Relaxed point defects in Sr8Ga16S31 (P1)

Each is one defect in a periodic cell, named by the atoms that it adds and removes. Nearby atoms may have rearranged, and its site needn't be the most stable one. Unless it was free, the lattice is the bulk crystal's, which may come from another functional.

Ga in place of one Sr atom (Ga17S31Sr7, charge +3), relaxed in r2SCAN:
55
Lattice="11.8966 -0.002 -0.0004 -5.7573 10.5288 0.0004 -3.0743 -5.2594 10.5071" pbc="T T T"
S 4.491 2.677 0.804
S -4.35 7.912 0.934
S 1.621 7.964 0.928
S 1.28 1.113 2.5
Ga 3.529 1.504 2.522
Ga 5.451 3.827 2.535
Ga -2.72 8.162 2.527
S 10.551 -1.001 2.624
S 4.414 -0.622 2.577
S 7.42 0.691 2.62
S 7.659 4.318 2.559
S 1.594 4.718 2.576
S 4.542 5.944 2.636
S -1.565 6.262 2.614
Ga 0.584 6.832 2.628
Ga 6.002 7.592 2.567
Ga 2.597 9.085 2.67
Ga 0.309 3.038 2.982
Ga 8.632 2.434 3.084
S -1.439 2.734 4.29
S 4.457 2.677 4.258
S -4.323 8.074 4.304
S 1.581 7.957 4.37
Sr 5.862 0.031 5.246
Sr -0.12 0.107 5.24
Sr 2.986 5.351 5.256
Ga -4.102 6.707 6.038
S 2.886 0.123 6.141
S 0.056 5.245 6.065
S -3.047 0.093 6.169
S -5.85 5.339 6.204
Ga 5.555 -3.801 7.703
S 3.092 -3.473 7.716
S 0.135 -1.706 7.716
S 5.76 1.73 7.845
Ga 0.481 3.854 7.828
S 6.023 -1.625 7.901
Ga -3.578 -1.34 7.864
Ga 2.411 -1.276 7.871
Ga -2.493 1.515 7.909
Ga 3.47 1.536 7.857
S -0.199 1.711 7.861
S -3.113 3.666 7.887
S 2.785 3.655 7.852
S 8.952 -3.518 7.957
Ga -5.335 3.807 7.984
Ga -0.718 -3.763 8.06
S 0.056 5.384 9.536
S -3.034 0.033 9.612
S 2.928 0.088 9.587
S -5.908 5.283 9.653
Sr -0.035 0.083 10.445
Sr 2.88 -5.243 10.47
Sr -6.007 0.165 10.454
Sr 3.008 5.119 10.452

Ga in place of one Sr atom (Ga17S31Sr7, charge -3), loosely relaxed in r2SCAN:
55
Lattice="11.8966 -0.002 -0.0004 -5.7573 10.5288 0.0004 -3.0743 -5.2594 10.5071" pbc="T T T"
Sr -0.06 0.136 0.112
Sr 5.928 0.099 0.056
Sr 2.985 5.329 0.082
Ga 8.778 5.298 0.382
S 4.468 2.72 0.898
S -4.405 7.955 0.92
S 1.559 7.974 0.939
Ga -0.275 3.334 2.038
Ga 9.203 2.094 2.069
S 1.247 1.216 2.517
S 10.469 -0.982 2.621
S 4.353 -0.59 2.629
Ga 3.426 1.531 2.591
Ga 5.493 3.877 2.621
S 7.675 4.184 2.574
Ga -2.901 8.274 2.635
Ga 8.223 -1.323 2.671
S 7.279 0.701 2.729
S 4.551 5.996 2.688
S -1.574 6.402 2.703
Ga 0.66 6.755 2.689
Ga 6.044 7.661 2.664
S 1.613 4.73 2.759
S -1.494 2.709 4.187
S 4.429 2.699 4.321
S -4.369 8.007 4.377
S 1.594 7.985 4.412
Sr -0.065 0.31 5.08
Sr -2.905 5.127 5.118
Sr 5.893 0.087 5.273
Sr 3.009 5.332 5.293
S -3.027 0.056 6.213
S 2.915 0.122 6.194
S -5.915 5.342 6.177
S 0.039 5.345 6.189
S 3.072 -3.497 7.847
S 0.089 -1.567 7.843
Ga -0.58 -3.706 7.894
Ga 5.364 -3.697 7.881
S 6.04 -1.578 7.926
Ga 2.372 -1.35 7.887
Ga -2.486 1.502 7.918
Ga 3.491 1.515 7.946
S 5.757 1.749 7.905
S -0.195 1.753 7.891
S -3.176 3.657 7.893
Ga -5.469 3.874 7.892
Ga 0.477 3.891 7.91
S 9.026 -3.488 7.965
Ga -3.586 -1.331 7.968
S 2.773 3.662 7.956
S -2.984 0.095 9.645
S 2.873 0.072 9.613
S -5.891 5.358 9.607
S 0.053 5.365 9.622

Ga in place of one Sr atom (Ga17S31Sr7, charge +2, atomic moments summing to 0.7 μB), relaxed in r2SCAN:
55
Lattice="11.8966 -0.002 -0.0004 -5.7573 10.5288 0.0004 -3.0743 -5.2594 10.5071" pbc="T T T"
S -4.306 7.819 0.838
S 4.48 2.708 0.883
S 1.567 7.955 0.952
S 10.572 -0.999 2.543
S 1.26 1.133 2.543
S 4.383 -0.622 2.579
S 7.388 0.659 2.613
Ga 3.526 1.503 2.578
Ga 5.418 3.864 2.621
S 7.646 4.321 2.592
S 4.537 5.981 2.624
Ga 6.077 7.591 2.588
Ga -2.812 8.181 2.582
Ga 2.628 9.075 2.632
S 1.592 4.748 2.684
S -1.567 6.3 2.681
Ga 0.57 6.862 2.707
Ga 8.598 2.405 2.984
Ga 0.299 3.061 3.002
S -1.492 2.688 4.27
S 4.448 2.668 4.329
S -4.346 7.985 4.286
S 1.645 7.996 4.395
Sr -0.112 -0.042 5.246
Sr 5.871 -0.012 5.277
Sr -2.926 5.448 5.294
Sr 3.065 5.422 5.336
S 2.883 0.056 6.093
S -3.051 0.067 6.206
S -5.912 5.361 6.196
S 0.047 5.423 6.194
Ga 3.349 1.556 7.727
Ga 2.392 -1.377 7.831
S -0.205 1.778 7.837
S -3.184 3.649 7.833
S 2.736 3.683 7.818
Ga -0.589 -3.704 7.928
Ga 5.376 -3.672 7.944
S 3.089 -3.489 7.896
S 0.112 -1.566 7.892
Ga -2.493 1.508 7.92
S 5.667 1.758 7.868
Ga -5.449 3.912 7.907
Ga 0.443 3.929 7.888
S 9.023 -3.459 8.005
Ga -3.566 -1.305 7.993
S 6.035 -1.518 8.052
S 2.939 0.131 9.523
S -5.89 5.351 9.632
S 0.079 5.38 9.648
S -3.072 0.154 9.664
Ga 5.36 0.459 9.965
Sr 3.088 5.142 10.411
Sr 2.829 -5.216 10.452
Sr -0.095 0.097 10.481

Ga in place of one S atom (Ga17S30Sr8, charge +1), loosely relaxed in r2SCAN:
55
Lattice="11.8966 -0.002 -0.0004 -5.7573 10.5288 0.0004 -3.0743 -5.2594 10.5071" pbc="T T T"
Sr 5.971 0.136 0.03
Sr -2.957 5.382 0.049
Sr 3.056 5.336 0.069
S 4.502 2.736 0.898
S -4.379 7.926 0.89
S 1.595 8.013 0.915
Ga -0.255 3.109 2.13
S 1.182 1.25 2.543
S 10.544 -0.983 2.611
S 4.338 -0.512 2.558
Ga 3.41 1.611 2.581
Ga 5.538 3.846 2.63
S 7.754 4.269 2.602
S 1.408 4.648 2.642
S -1.583 6.443 2.632
Ga 0.644 6.8 2.618
Ga 6.046 7.63 2.633
Ga -2.882 8.334 2.582
Ga 2.564 9.201 2.648
S 7.568 0.832 2.665
S 4.579 5.952 2.673
Ga -2.611 2.484 3.141
S 4.481 2.677 4.32
S -4.346 8.044 4.332
S 1.619 7.967 4.35
Sr 5.768 -0.089 5.192
Sr 0.012 0.082 5.179
Sr -2.96 5.525 5.234
Ga -3.999 2.307 5.323
Sr 3.014 5.297 5.251
S -2.941 0.066 6.214
S 2.909 0.074 6.176
S -5.895 5.322 6.173
S 0.021 5.295 6.165
S -3.158 3.611 7.814
Ga -0.549 -3.724 7.891
Ga 5.381 -3.747 7.878
S 3.096 -3.497 7.888
S 9.05 -3.521 7.927
S 0.098 -1.576 7.863
S 6.065 -1.602 7.94
Ga -3.561 -1.397 7.935
Ga 2.378 -1.364 7.903
Ga 3.473 1.503 7.885
S -0.152 1.735 7.878
S 5.765 1.718 7.881
S 2.793 3.645 7.875
Ga -5.472 3.872 7.902
Ga 0.51 3.888 7.919
Ga -2.405 1.488 8.005
S 2.935 0.07 9.601
S -5.842 5.348 9.608
S 0.118 5.38 9.631
S -3.019 0.035 9.656
Sr -8.785 5.222 10.498

Ga in place of one S atom (Ga17S30Sr8, charge +3), relaxed in r2SCAN:
55
Lattice="11.8966 -0.002 -0.0004 -5.7573 10.5288 0.0004 -3.0743 -5.2594 10.5071" pbc="T T T"
Sr 5.914 0.101 0.009
Sr 3 5.256 0.065
S -4.38 7.948 0.833
S 4.474 2.705 0.912
S 1.564 7.957 0.885
S 10.524 -0.994 2.543
Ga 6.016 7.622 2.537
Ga -2.884 8.354 2.527
S 4.34 -0.499 2.579
S 7.602 0.82 2.642
S 1.138 1.187 2.611
Ga 3.402 1.605 2.624
Ga -0.258 2.976 2.644
Ga 5.508 3.808 2.64
S 7.76 4.253 2.641
S 4.574 5.919 2.619
S -1.638 6.43 2.599
Ga 0.565 6.819 2.613
Ga 2.571 9.132 2.595
Ga -2.752 2.457 2.672
S 1.288 4.604 2.661
S -4.389 8.062 4.239
S 4.438 2.703 4.342
S 1.582 7.974 4.316
Sr -0.036 -0.147 5.222
Sr 5.884 0.062 5.214
Sr 3.013 5.338 5.215
Sr -3.115 5.714 5.203
Ga -1.358 3.084 5.745
S 2.911 0.044 6.137
S -5.95 5.385 6.102
S -3.01 0.031 6.17
S -0.037 5.265 6.161
S -0.293 1.851 7.618
S -3.155 3.606 7.676
Ga 3.461 1.482 7.825
S 5.758 1.741 7.816
S 2.818 3.644 7.836
Ga -5.51 3.891 7.76
Ga -0.581 -3.72 7.879
Ga 5.297 -3.713 7.922
S 9.022 -3.56 7.93
S 3.04 -3.504 7.91
S 0.082 -1.577 7.898
S 6.046 -1.608 7.915
Ga -3.563 -1.437 7.871
Ga 2.368 -1.348 7.888
Ga -2.631 1.418 7.945
Ga 0.6 3.939 7.996
S -5.825 5.305 9.537
S -3.064 0.003 9.636
S 2.875 0.114 9.576
S 0.109 5.403 9.648
Sr 5.812 0.21 10.459
Sr -8.749 5.198 10.451

Ga in place of one S atom (Ga17S30Sr8, charge +5), loosely relaxed in r2SCAN:
55
Lattice="11.8966 -0.002 -0.0004 -5.7573 10.5288 0.0004 -3.0743 -5.2594 10.5071" pbc="T T T"
Sr -2.99 5.443 0.038
Sr 2.944 5.21 0.086
S -4.326 7.936 0.856
S 1.612 7.922 0.878
S 4.493 2.658 1.018
S 10.574 -0.967 2.555
S 4.423 -0.655 2.605
S 7.392 0.628 2.594
S 1.284 1.091 2.642
Ga 3.523 1.415 2.635
Ga 5.46 3.936 2.627
S 7.701 4.254 2.644
S 4.568 6.008 2.642
S -1.563 6.317 2.607
Ga 0.602 6.833 2.614
Ga 6.096 7.649 2.605
Ga -2.849 8.225 2.589
Ga 2.654 9.053 2.566
S 1.594 4.716 2.71
Ga 8.651 2.301 3.061
Ga 0.326 3.028 3.086
S -1.469 2.678 4.347
S -4.309 7.983 4.318
S 1.657 7.96 4.314
S 4.472 2.688 4.405
Sr 5.928 -0.222 5.18
Sr -0.08 -0.097 5.208
Sr -2.868 5.463 5.255
Sr 3.079 5.562 5.272
S -5.86 5.432 6.1
S 0.109 5.502 6.145
S -3.005 0.032 6.183
S 2.977 0.245 6.313
Ga 4.699 2.488 6.778
S -0.107 1.875 7.836
S -3.137 3.569 7.796
Ga -5.373 3.946 7.778
Ga 0.435 4.087 7.845
Ga -0.533 -3.69 7.892
Ga 5.413 -3.61 7.922
S 3.135 -3.516 7.896
S 0.148 -1.548 7.88
Ga -3.526 -1.396 7.921
Ga -2.544 1.423 7.905
S 2.841 3.595 7.89
S 9.075 -3.518 7.988
S 6.079 -1.466 7.981
Ga 2.439 -1.423 7.962
Ga 2.205 1.437 8.109
S -3.053 0.073 9.644
S -5.82 5.307 9.551
S 0.167 5.447 9.631
S 2.799 0.025 9.731
Sr -2.884 5.283 10.449
Sr -8.731 5.222 10.493

Ga in place of one S atom (Ga17S30Sr8, charge -1), loosely relaxed in r2SCAN:
55
Lattice="11.8966 -0.002 -0.0004 -5.7573 10.5288 0.0004 -3.0743 -5.2594 10.5071" pbc="T T T"
Sr -0.02 0.082 0.109
Sr 5.905 0.11 0.072
Sr -2.914 5.333 0.123
Sr 3.03 5.354 0.075
S 4.449 2.729 0.915
S -4.371 7.959 0.932
S 1.571 8.012 0.958
Ga 9.576 2.046 1.963
Ga -0.319 3.481 2.484
S 10.506 -1 2.644
S 1.131 1.362 2.608
Ga 3.353 1.616 2.631
Ga 5.542 3.83 2.625
S 7.776 4.08 2.557
Ga 8.263 -1.337 2.706
S 4.301 -0.5 2.657
S 7.308 0.711 2.723
S 1.641 4.787 2.708
S 4.613 5.952 2.683
S -1.575 6.455 2.7
Ga 0.67 6.817 2.702
Ga 6.057 7.637 2.663
Ga -2.894 8.338 2.664
Ga -3.408 2.255 4.337
S 4.442 2.724 4.341
S -4.369 8.003 4.397
S 1.601 7.999 4.444
Sr -0.035 0.131 5.141
Sr -2.998 5.299 5.218
Sr 5.896 0.141 5.285
Sr 3.029 5.333 5.298
S -2.99 0.003 6.244
S 2.913 0.105 6.201
S -5.91 5.322 6.201
S 0.007 5.304 6.168
S -0.211 1.726 7.842
Ga -0.555 -3.726 7.919
Ga 5.358 -3.746 7.896
S 3.075 -3.505 7.87
S 0.096 -1.576 7.87
Ga 2.378 -1.362 7.897
Ga -2.501 1.5 7.929
Ga 3.462 1.517 7.931
S 2.763 3.649 7.946
Ga -5.439 3.868 7.912
Ga 0.471 3.865 7.91
S 9.046 -3.543 7.995
S 6.067 -1.61 7.975
Ga -3.542 -1.411 7.972
S 5.75 1.734 7.96
S -3.157 3.652 7.97
S 2.924 0.055 9.625
S -5.881 5.345 9.632
S 0.061 5.331 9.624
S -3.025 0.066 9.665

Ga in place of one S atom (Ga17S30Sr8, charge -3), relaxed in r2SCAN:
55
Lattice="11.8966 -0.002 -0.0004 -5.7573 10.5288 0.0004 -3.0743 -5.2594 10.5071" pbc="T T T"
Sr 5.922 0.116 0.012
Sr 3.053 5.325 0.037
Sr -2.771 4.832 0.394
S -4.372 7.869 0.817
S 4.477 2.733 0.932
S 1.554 7.953 0.922
Ga -0.254 3.275 2.078
Ga 9.045 2.165 2.168
S 10.476 -0.972 2.526
S 1.2 1.194 2.456
Ga -2.902 8.256 2.549
S 4.329 -0.592 2.557
Ga 3.383 1.529 2.561
Ga 6.029 7.642 2.582
Ga 2.484 9.18 2.637
Ga 5.403 3.895 2.683
S 4.494 6.024 2.668
S -1.556 6.397 2.709
Ga 0.691 6.728 2.674
S 7.268 0.665 2.754
S 7.571 4.206 2.803
S 1.612 4.692 2.756
S -1.512 2.701 4.162
S 4.357 2.662 4.347
S -4.381 8.018 4.268
S 1.607 7.976 4.395
Sr -0.089 0.286 5.062
Sr 5.765 0.004 5.22
Sr -2.91 5.181 5.209
Sr 3.02 5.309 5.338
S 2.846 0.031 6.095
S -3.168 0.199 6.242
S 0.042 5.399 6.184
S -5.904 5.466 6.15
S 3.058 -3.476 7.829
S 0.033 -1.488 7.764
Ga 3.693 1.416 7.813
Ga 5.344 -3.69 7.898
Ga -0.596 -3.628 7.853
S 8.995 -3.45 7.907
Ga -3.557 -1.296 7.928
Ga 2.32 -1.334 7.86
S -0.207 1.766 7.865
S 2.746 3.602 7.902
S -3.08 3.768 7.901
Ga -5.511 3.944 7.925
Ga 0.487 3.909 7.894
S 6.043 -1.542 7.996
Ga -2.489 1.607 7.961
Ga 5.903 1.77 8.842
S 2.862 -0.013 9.599
S 0.071 5.393 9.627
S -5.855 5.597 9.629
S -2.913 0.059 9.654
Sr -3.041 -5.219 10.467

Ga in place of one S atom (Ga17S30Sr8, charge +2, atomic moments summing to 0.5 μB), loosely relaxed in r2SCAN:
55
Lattice="11.8966 -0.002 -0.0004 -5.7573 10.5288 0.0004 -3.0743 -5.2594 10.5071" pbc="T T T"
Sr 5.969 0.137 0.017
Sr 3.069 5.331 0.056
S 4.491 2.733 0.9
S -4.384 7.943 0.875
S 1.588 7.997 0.909
S 4.327 -0.504 2.549
Ga -0.245 3.052 2.531
S 7.756 4.308 2.544
S 10.55 -0.978 2.608
S 7.582 0.825 2.647
S 1.161 1.232 2.589
Ga 3.416 1.621 2.596
Ga 5.531 3.846 2.622
S -1.593 6.439 2.61
Ga 0.618 6.82 2.622
Ga 6.038 7.629 2.612
Ga -2.885 8.334 2.568
Ga 2.584 9.176 2.627
S 1.37 4.637 2.658
S 4.573 5.946 2.66
Ga -2.757 2.521 3.045
S 4.488 2.688 4.323
S -4.351 8.029 4.311
S 1.622 7.973 4.339
Sr 5.767 -0.092 5.177
Sr 0.026 -0.016 5.238
Sr -2.951 5.581 5.24
Sr 3.027 5.314 5.259
Ga -3.875 2.322 5.459
S -2.936 0.084 6.213
S 2.917 0.055 6.158
S -5.878 5.333 6.165
S 0.02 5.296 6.154
S 5.773 1.73 7.813
S -3.17 3.584 7.771
S 2.801 3.642 7.849
Ga -0.544 -3.721 7.891
Ga 5.384 -3.747 7.871
S 3.1 -3.501 7.895
S 9.056 -3.518 7.912
S 0.108 -1.579 7.887
S 6.064 -1.597 7.925
Ga -3.567 -1.401 7.933
Ga 2.393 -1.366 7.903
Ga 3.468 1.499 7.85
S -0.143 1.735 7.879
Ga -5.5 3.888 7.898
Ga 0.518 3.892 7.908
Ga -2.38 1.472 8.045
S 2.943 0.085 9.585
S -5.842 5.348 9.609
S 0.119 5.377 9.623
S -3.021 0.014 9.667
Sr -6.043 0.202 10.483
Sr 3.106 5.191 10.461

Ga in place of one S atom (Ga17S30Sr8, charge +4, atomic moments summing to 0.6 μB), relaxed in r2SCAN:
55
Lattice="11.8966 -0.002 -0.0004 -5.7573 10.5288 0.0004 -3.0743 -5.2594 10.5071" pbc="T T T"
Sr 2.992 5.268 0.065
S -4.321 7.932 0.833
S 1.606 7.931 0.907
S 4.504 2.681 1.002
S 10.571 -0.976 2.531
S 4.416 -0.638 2.583
S 7.387 0.626 2.627
S 1.303 1.097 2.643
S 7.709 4.257 2.624
S 4.575 5.997 2.639
S -1.559 6.326 2.606
Ga 0.613 6.831 2.645
Ga 6.095 7.636 2.578
Ga -2.848 8.236 2.573
Ga 2.646 9.054 2.6
Ga 3.551 1.464 2.659
Ga 5.459 3.909 2.651
S 1.604 4.714 2.707
Ga 8.647 2.308 3.065
Ga 0.338 3.022 3.086
S -1.465 2.675 4.344
S -4.317 7.961 4.284
S 4.538 2.682 4.432
S 1.664 7.955 4.351
Sr 5.815 -0.218 5.204
Sr -0.139 -0.136 5.206
Sr -2.873 5.456 5.268
Sr 3.125 5.485 5.304
S 2.755 0.023 6.15
S -5.825 5.538 6.135
S -3.061 0.085 6.189
S 0.121 5.476 6.163
Ga 4.947 2.335 7.005
S -3.071 3.646 7.837
S 2.87 3.552 7.842
Ga -0.589 -3.656 7.924
Ga 5.396 -3.624 7.918
S 3.112 -3.545 7.897
S 0.067 -1.526 7.921
Ga 2.353 -1.468 7.896
Ga -3.556 -1.365 7.914
Ga 2.288 1.379 7.901
Ga -2.536 1.482 7.902
S -0.097 1.86 7.86
Ga -5.344 4.048 7.852
Ga 0.473 4.06 7.874
S 9.016 -3.505 7.981
S 6.047 -1.474 7.974
S 2.826 0.024 9.611
S -3.062 0.102 9.632
S -5.807 5.439 9.622
S 0.172 5.456 9.639
Sr 2.883 -5.218 10.465
Sr 5.816 0.19 10.502
Sr -8.72 5.199 10.458

S in place of one Sr atom (Ga16S32Sr7, charge +2), loosely relaxed in r2SCAN:
55
Lattice="11.8966 -0.002 -0.0004 -5.7573 10.5288 0.0004 -3.0743 -5.2594 10.5071" pbc="T T T"
Sr 3.161 5.396 0.036
S 4.487 2.712 0.932
S -4.427 7.912 0.867
S 1.575 7.941 0.928
Ga -2.891 8.197 2.522
S 10.524 -0.972 2.614
S 4.352 -0.636 2.555
S 7.353 0.641 2.609
S 1.259 1.123 2.572
Ga 3.521 1.497 2.599
S 1.55 4.737 2.606
S -1.603 6.31 2.575
Ga 6.056 7.633 2.623
Ga 2.598 9.065 2.643
Ga 5.42 3.871 2.678
S 7.636 4.302 2.67
S 4.53 5.99 2.716
Ga 0.538 6.853 2.664
Ga 8.568 2.379 3.018
Ga 0.281 3.047 3
S -1.498 2.667 4.276
S -4.331 7.991 4.315
S 4.432 2.65 4.37
S 1.601 7.953 4.376
Sr 5.77 -0.084 5.205
Sr -2.933 5.46 5.232
Sr -0.039 -0.058 5.26
Sr 3.024 5.352 5.345
S -3.053 0.046 6.128
S 2.902 0.074 6.237
S 0.042 5.285 6.164
S -5.945 5.376 6.183
Ga -2.488 1.583 7.722
S 5.907 -1.601 7.827
Ga 8.121 -1.415 7.757
S -3.165 3.699 7.777
Ga -0.625 -3.69 7.921
Ga 5.318 -3.748 7.855
S 3.025 -3.54 7.863
S 0.047 -1.561 7.929
S -0.228 1.723 7.879
S 2.781 3.582 7.905
Ga 0.481 3.874 7.916
Ga -5.428 3.98 7.897
S 8.977 -3.474 8.017
Ga 2.358 -1.397 7.952
Ga 3.339 1.412 8.034
S 5.789 1.757 8.002
S -3.415 0.273 9.464
S -5.898 5.375 9.628
S 0.074 5.372 9.614
S 2.947 -0.03 9.685
S -5.246 1.216 9.87
Sr 2.833 -5.203 10.451
Sr 3.059 5.147 10.468

S in place of one Sr atom (Ga16S32Sr7, charge +4), loosely relaxed in r2SCAN:
55
Lattice="11.8966 -0.002 -0.0004 -5.7573 10.5288 0.0004 -3.0743 -5.2594 10.5071" pbc="T T T"
Sr 2.857 5.312 0.02
S -4.328 7.815 0.754
S 4.485 2.702 0.93
S 1.555 7.943 0.907
S 10.599 -1.027 2.469
S 4.394 -0.638 2.541
S 7.429 0.647 2.572
S 1.262 1.111 2.564
Ga 3.516 1.493 2.607
S 7.635 4.328 2.607
S 4.512 5.924 2.612
S -1.543 6.233 2.639
Ga -2.69 8.118 2.639
Ga 2.638 9.056 2.565
Ga 5.435 3.814 2.674
S 1.603 4.722 2.702
Ga 0.597 6.839 2.674
Ga 5.972 7.547 2.682
Ga 8.607 2.409 2.959
Ga 0.301 3.047 3.017
S -4.331 7.969 4.214
S -1.496 2.671 4.264
S 1.688 7.979 4.344
S 4.468 2.615 4.392
Sr 5.937 -0.098 5.189
Sr -0.169 -0.015 5.216
Sr -2.908 5.37 5.279
Sr 3.064 5.445 5.329
S 2.905 0.047 6.031
S 0.051 5.396 6.136
S -3.055 0.119 6.2
S -5.897 5.35 6.26
Ga 3.207 1.665 7.518
Ga 2.446 -1.467 7.677
S 2.734 3.76 7.819
Ga 5.438 -3.657 7.857
S 3.125 -3.526 7.866
S 0.193 -1.51 7.915
S 5.995 -1.504 7.935
Ga -2.46 1.493 7.946
S -0.156 1.781 7.855
S -3.162 3.643 7.869
Ga 0.408 3.956 7.871
Ga -0.575 -3.652 7.956
S 9.051 -3.389 7.953
Ga -3.631 -1.258 7.97
Ga -5.368 4.035 8.036
S 5.579 1.765 8.118
S 3.007 0.301 9.497
S 0.094 5.426 9.606
S -3.109 0.164 9.662
S -5.886 5.444 9.714
S 4.971 0.909 9.99
Sr 8.786 -5.182 10.372
Sr 2.885 -5.171 10.468

S in place of one Sr atom (Ga16S32Sr7, charge -2), relaxed in r2SCAN:
55
Lattice="11.8966 -0.002 -0.0004 -5.7573 10.5288 0.0004 -3.0743 -5.2594 10.5071" pbc="T T T"
Sr 11.816 0.118 0.016
S -1.479 2.735 0.871
S 4.447 2.763 0.905
S -4.444 8.043 0.872
S 1.523 8.016 0.906
Ga -2.922 8.288 2.547
S 10.467 -0.932 2.619
S 4.356 -0.554 2.586
S 7.377 0.808 2.582
S 1.263 1.185 2.617
Ga 3.469 1.565 2.606
Ga 8.898 2.494 2.552
Ga -0.058 3.079 2.594
Ga 5.442 3.929 2.634
S 1.48 4.728 2.642
S 4.5 6.041 2.644
Ga 0.543 6.841 2.639
Ga 6.028 7.699 2.587
Ga 2.504 9.216 2.604
S 7.612 4.363 2.667
S -1.63 6.42 2.673
S -1.533 2.748 4.328
S 4.406 2.746 4.331
S -4.393 8.042 4.321
S 1.568 8.039 4.333
Sr -0.084 0.133 5.208
Sr -2.966 5.396 5.213
Sr 5.867 0.131 5.267
Sr 2.982 5.393 5.274
S -5.954 5.396 6.142
S 0.021 5.4 6.144
S -3.064 0.109 6.172
S 2.895 0.157 6.169
Ga 5.348 -3.634 7.847
S 3.048 -3.433 7.829
S 0.061 -1.539 7.829
S -0.238 1.81 7.829
S -3.222 3.708 7.832
Ga -5.522 3.905 7.85
Ga -0.636 -3.668 7.858
S 8.979 -3.43 7.892
S 5.989 -1.514 7.874
Ga -3.649 -1.272 7.949
Ga 2.354 -1.281 7.886
Ga 3.478 1.544 7.945
Ga -2.528 1.555 7.885
S 5.735 1.782 7.869
S 2.745 3.698 7.889
Ga 0.463 3.938 7.858
S 2.848 0.115 9.599
S -3.018 0.159 9.6
S -5.927 5.406 9.568
S 0.001 5.393 9.567
Sr 2.793 -5.131 10.448
Sr -0.085 0.135 10.476

S in place of one Sr atom (Ga16S32Sr7, charge -4), loosely relaxed in r2SCAN:
55
Lattice="11.8966 -0.002 -0.0004 -5.7573 10.5288 0.0004 -3.0743 -5.2594 10.5071" pbc="T T T"
Sr -0.077 0.205 0.036
Sr 2.959 5.36 0.015
S -0.932 2.933 0.587
S 4.456 2.748 0.93
S -4.561 8.028 0.873
S 1.5 7.98 0.888
Ga 9.119 2.086 2.461
Ga -3.029 8.245 2.542
Ga 8.113 -1.278 2.62
S 10.358 -0.881 2.632
S 4.279 -0.657 2.584
S 7.008 0.657 2.627
S 1.308 1.122 2.635
Ga 3.493 1.506 2.612
Ga 0.03 3.087 2.559
S 1.548 4.775 2.642
S -1.679 6.388 2.616
Ga 0.5 6.82 2.624
Ga 5.918 7.745 2.616
Ga 5.507 3.907 2.679
S 4.488 6.013 2.652
S 7.655 4.176 2.76
S 4.378 2.716 4.347
S -4.472 8.03 4.338
S 1.518 7.987 4.351
S -1.107 2.923 4.496
Sr -2.926 5.293 5.124
Sr -0.095 0.24 5.179
Sr 2.954 5.364 5.232
Sr 5.836 0.093 5.255
S -5.96 5.402 6.121
S -3.072 0.144 6.156
S 2.882 0.163 6.188
S 0.022 5.488 6.207
Ga -0.651 -3.653 7.823
S 3.044 -3.419 7.84
S 8.974 -3.407 7.774
S 0.05 -1.523 7.828
Ga -2.513 1.604 7.85
S -3.229 3.75 7.801
Ga -5.531 3.928 7.827
Ga 5.353 -3.579 7.912
S 5.997 -1.459 7.929
Ga 2.34 -1.28 7.899
S -0.222 1.845 7.885
S 5.719 1.807 7.876
S 2.735 3.722 7.893
Ga 0.446 3.983 7.874
Ga -3.632 -1.242 7.976
Ga 3.457 1.564 7.955
S -5.942 5.425 9.543
S 2.828 0.128 9.606
S -3.005 0.24 9.564
S -0.006 5.425 9.615
Sr 2.765 -5.157 10.491

S in place of one Sr atom (Ga16S32Sr7, charge +1, atomic moments summing to 0.5 μB), loosely relaxed in r2SCAN:
55
Lattice="11.8966 -0.002 -0.0004 -5.7573 10.5288 0.0004 -3.0743 -5.2594 10.5071" pbc="T T T"
Sr -5.747 10.48 0.033
Sr 3.118 5.365 0.099
S 4.486 2.703 0.947
S -4.416 7.928 0.876
S 1.578 7.95 0.917
Ga -0.097 3.042 2.472
Ga -2.876 8.217 2.534
S 10.523 -1.003 2.63
S 4.353 -0.608 2.565
S 7.401 0.664 2.618
S 1.239 1.133 2.569
Ga 3.457 1.516 2.617
S 1.495 4.655 2.623
S -1.592 6.33 2.565
Ga 0.588 6.768 2.634
Ga 6.07 7.616 2.634
Ga 2.585 9.068 2.644
Ga 5.461 3.834 2.687
S 7.666 4.275 2.665
S 4.56 5.956 2.726
Ga 8.694 2.377 3.048
S -4.318 7.993 4.326
S 4.45 2.637 4.382
S -1.463 2.684 4.373
S 1.599 7.927 4.362
Sr 5.794 -0.083 5.181
Sr 0.004 0.038 5.204
Sr -2.92 5.423 5.213
Sr 2.985 5.284 5.3
S -3.038 0.041 6.14
S 0.036 5.296 6.193
S -5.954 5.36 6.182
S 2.922 0.086 6.255
Ga -2.476 1.587 7.72
S 5.918 -1.592 7.821
Ga 8.136 -1.415 7.766
S -3.164 3.703 7.806
Ga -0.629 -3.683 7.901
Ga 5.319 -3.738 7.872
S 3.023 -3.533 7.868
S 0.042 -1.55 7.903
S -0.218 1.729 7.915
S 2.788 3.596 7.944
Ga 0.485 3.884 7.944
Ga -5.428 3.983 7.908
S 8.973 -3.483 8.002
Ga 2.349 -1.389 7.958
S 5.794 1.759 8.025
Ga 3.342 1.423 8.059
S -3.405 0.276 9.473
S -5.89 5.396 9.622
S 0.076 5.39 9.637
S 2.92 -0.024 9.698
S -5.236 1.219 9.902
Sr 2.839 -5.184 10.488
